Crystal record: Ta4CoP (I422)

The starting structure is a guess, made by putting other elements into another crystal's structure, and relaxing or resizing it with learned potentials.

r2SCAN: meta-GGA DFT (our DFT code), gave the structure
HSE06: hybrid DFT (our DFT code), relaxed for itself

Computing times, on virtual CPUs of a shared Intel Xeon server
Method | k-points | One run
r2SCAN (our DFT code) | 10×10×10 | 2 min on 1 CPU
TM (VASP) | 10×10×10 | not given
r2SCAN+SOC (our DFT code) | 10×10×10 | 3.3 min on 2 CPUs
HSE06 (our DFT code) | 8×8×8 | 2 min on 6 CPUs
HISS (our DFT code) | 8×8×8 | 2.1 min on 6 CPUs
PBEsol+DMFT (w2dynamics) | 12×12×12 | not given
One run is the wall time to compute the 6-atom cell from scratch, at fixed geometry with those k-points, plus any analysis of its bands, orbitals and charges, which differs between methods. DMFT's k-points and times are for primitive cells, which can have fewer atoms, and one run covers its bands and all the iterations of its loop.

The properties listed below are for a state with no moment on Co. The formation energy's elemental references include orthorhombic P. The plasma energy is the unscreened one, from the bands' slopes on the Fermi surface, which was sampled on a fine grid of its own, and not on the k-mesh. It is not the plasmon's energy, which is shifted by transitions between bands. Among metals that have been measured, Drude fits to optical data mostly come within 10% of such values for simple and noble metals. They are up to about 40% lower for transition metals and their compounds, and lower still for strongly correlated ones. The mean over directions is a root mean square. Spin-orbit coupling can matter with Ta: in tests on metals with 5d elements, it lowered the plasma energy by 5% typically and 17% at most. The product ρλ of resistivity and mean free path follows from the Fermi surface alone, which was sampled on a fine grid of its own, and not on the k-mesh. It assumes one mean free path λ for all electrons, and gives neither ρ nor λ by itself. The smaller it is, the less resistivity a thin film's or wire's surfaces add. As a guide to real films it is rough: among metals that have been measured, fits to resistivity against thickness match it for some, and are larger for most, at times tenfold. The mean over directions is a harmonic one. Spin-orbit coupling can matter with Ta: in tests on W and Pt, it raised ρλ by 10 to 25%. HSE06 tends to make a metal's bands too wide and its moments too large, so a GGA is often nearer to measurement.

Property | Method and value
Formation energy (eV/atom) | r2SCAN gives −0.587, HSE06 gives −0.572
Volume per atom (Å³) | r2SCAN gives 15.35, HSE06 gives 15.28
Drude plasma energy (mean over directions), in eV | r2SCAN gives 1.65
Resistivity times mean free path, ρλ (mean over directions), in 10⁻¹⁶ Ω m² | r2SCAN gives 52.8

It has no band gap in r2SCAN, and the states at the Fermi level are mainly Ta d and Co d. It has none in HSE06 or HISS either. Dynamical mean-field theory (PBEsol+DMFT in w2dynamics; U = 7.3 eV and J = 0.88 eV on Co d; a static U of 2 eV on P p) describes the paramagnet at 600 K. Such results depend on U and J, and some true Mott insulators stay metals. The paramagnet is a Fermi liquid. It has a mass enhancement of 1.1 and no large unscreened d moment.

At 0 K, r2SCAN finds no imaginary vibration in a supercell of 384 atoms.

The crystal is tetragonal (I422). Its primitive cell in POSCAR format:
Ta4CoP
1.0
-3.0559 3.0559 2.465
3.0559 -3.0559 2.465
3.0559 3.0559 -2.465
P Co Ta
1 1 4
Direct
0.5 0.5 0
0 0 0
0.911 0.411 0.822
0.411 0.589 0.5
0.589 0.089 0.178
0.089 0.911 0.5